Relaxed surfaces of SnLiNiCu (F-43m)

Miller indices refer to the conventional cell with roughly a = 6.0 Å. A slab's termination, or an adsorbate's site, needn't be the most stable one. Unless it was free, the lattice is the bulk crystal's, which may come from another functional.

A (111) slab (3 Cu, 3 Li, 3 Ni and 3 Sn atoms), relaxed in RPBE with the first 4 atoms held:
12
Lattice="4.3678 0 0 -2.1839 3.7827 0 0 0 24.0874" pbc="T T F"
Li 2.184 1.261 10.706
Ni 0 0 11.598
Sn 0 2.522 12.489
Cu 2.184 1.261 13.381
Li 0 2.522 7.154
Ni 2.184 1.261 8.352
Sn 0 0 8.724
Cu 0 2.522 9.771
Li 0 0 14.134
Ni 0 2.522 15.322
Sn 2.184 1.261 16.072
Cu 0 0 16.55

A (111) slab with H added as an adsorbate (9 Cu, 1 H, 9 Li, 9 Ni and 9 Sn atoms), relaxed in RPBE with the first 24 atoms held:
37
Lattice="0 7.5653 0 -6.5518 3.7827 0 0 0 24.0874" pbc="T T F"
Cu 0 0 6.287
Cu -2.184 3.783 6.287
Cu -4.368 7.565 6.287
Sn -2.184 1.261 6.765
Sn -4.368 5.044 6.765
Sn 0 5.044 6.765
Ni -4.368 2.522 7.515
Ni 0 2.522 7.515
Ni -2.184 6.304 7.515
Li 0 0 8.703
Li -2.184 3.783 8.703
Li -4.368 7.565 8.703
Cu -2.184 1.261 9.456
Cu -4.368 5.044 9.456
Cu 0 5.044 9.456
Sn -4.368 2.522 10.348
Sn 0 2.522 10.348
Sn -2.184 6.304 10.348
Ni 0 0 11.239
Ni -2.184 3.783 11.239
Ni -4.368 7.565 11.239
Li -2.184 1.261 12.131
Li -4.368 5.044 12.131
Li 0 5.044 12.131
Cu 0 2.549 13.087
Cu -2.16 6.291 13.087
Cu -4.392 10.073 13.087
Sn 0 0.024 14.07
Sn -2.204 3.771 14.07
Sn -4.347 7.554 14.07
Ni -2.184 1.261 14.482
Ni -4.368 5.044 14.482
Ni 0 5.044 14.643
Li 0 2.703 15.737
Li -2.027 6.214 15.737
Li -4.525 9.996 15.737
H 0 5.044 16.193

A (111) slab with H added as an adsorbate (9 Cu, 1 H, 9 Li, 9 Ni and 9 Sn atoms), relaxed in RPBE with the first 24 atoms held:
37
Lattice="0 7.5653 0 -6.5518 3.7827 0 0 0 24.0874" pbc="T T F"
Li -4.368 2.522 5.904
Li 0 2.522 5.904
Li -2.184 6.304 5.904
Ni -2.184 1.261 7.102
Ni -4.368 5.044 7.102
Ni 0 5.044 7.102
Sn 0 0 7.474
Sn -2.184 3.783 7.474
Sn -4.368 7.565 7.474
Cu -4.368 2.522 8.521
Cu 0 2.522 8.521
Cu -2.184 6.304 8.521
Li -2.184 1.261 9.456
Li -4.368 5.044 9.456
Li 0 5.044 9.456
Ni 0 0 10.348
Ni -2.184 3.783 10.348
Ni -4.368 7.565 10.348
Sn -4.368 2.522 11.239
Sn 0 2.522 11.239
Sn -2.184 6.304 11.239
Cu -2.184 1.261 12.131
Cu -4.368 5.044 12.131
Cu 0 5.044 12.131
Li -6.499 3.751 12.985
Li -2.236 3.752 12.985
Li -4.368 7.627 12.986
Ni -0.045 2.557 14.026
Ni -2.176 6.248 14.027
Sn -4.398 5.116 14.803
Sn -2.136 8.764 14.803
Sn -6.542 8.831 14.854
Ni -4.301 2.56 15.17
Cu -6.535 3.793 15.466
Cu -2.16 3.797 15.505
Cu -4.35 7.575 15.466
H -3.434 3.06 16.376

A (110) slab (4 Cu, 4 Li, 4 Ni and 4 Sn atoms), relaxed in RPBE with the first 8 atoms held:
16
Lattice="4.3678 0 0 0 6.1771 0 0 0 20.8318" pbc="T T F"
Li 2.184 0 9.324
Cu 0 1.544 9.324
Sn 2.184 3.089 9.324
Ni 0 4.633 9.324
Sn 0 0 11.508
Ni 2.184 1.544 11.508
Li 0 3.089 11.508
Cu 2.184 4.633 11.508
Sn 0 0.054 7.004
Li 0 3.066 7.022
Cu 2.184 4.806 7.32
Ni 2.184 1.367 7.386
Ni 0 4.455 13.446
Cu 0 1.718 13.512
Sn 2.184 3.143 13.827
Li 2.184 6.155 13.81

A (110) slab (4 Cu, 4 Li, 4 Ni and 4 Sn atoms), relaxed in RPBE with the first 8 atoms held:
16
Lattice="4.3678 0 0 0 6.1771 0 0 0 20.8318" pbc="T T F"
Sn 0 0.054 5.754
Li 0 3.066 5.772
Ni 2.184 1.367 6.136
Cu 2.184 4.806 6.07
Li 2.184 0 8.074
Cu 0 1.544 8.074
Sn 2.184 3.089 8.074
Ni 0 4.633 8.074
Li 0 3.101 10.047
Sn 0 6.172 10.259
Cu 2.184 4.544 10.403
Ni 2.184 1.62 10.47
Ni 0 4.386 12.125
Cu 0 1.813 12.15
Li 2.184 6.159 12.584
Sn 2.184 3.166 12.754

A (110) slab with H added as an adsorbate (8 Cu, 1 H, 8 Li, 8 Ni and 8 Sn atoms), relaxed in RPBE with the first 16 atoms held:
33
Lattice="4.3678 6.1771 0 -4.3678 6.1771 0 0 0 20.8318" pbc="T T F"
Sn 0 0.054 5.754
Li 0 3.066 5.772
Sn 0 6.231 5.754
Li 0 9.243 5.772
Cu -2.184 4.806 6.07
Cu 2.184 4.806 6.07
Ni -2.184 7.544 6.136
Ni 2.184 7.544 6.136
Cu 0 1.544 8.074
Sn -2.184 3.089 8.074
Sn 2.184 3.089 8.074
Ni 0 4.633 8.074
Li -2.184 6.177 8.074
Li 2.184 6.177 8.074
Cu 0 7.721 8.074
Ni 0 10.81 8.074
Li 0 3.004 10.122
Li 0 9.347 10.105
Sn 0 12.345 10.195
Sn 0 6.167 10.297
Cu -2.165 4.577 10.388
Cu 2.165 4.577 10.388
Ni -2.163 7.748 10.429
Ni 2.163 7.748 10.429
Ni 0 4.294 12.111
Cu 0 8.049 12.149
Ni 0 10.801 12.316
Cu 0 1.56 12.355
Sn -2.186 3.138 12.684
Sn 2.186 3.138 12.684
Li -2.183 6.148 12.673
Li 2.183 6.148 12.673
H 0 12.271 13.112
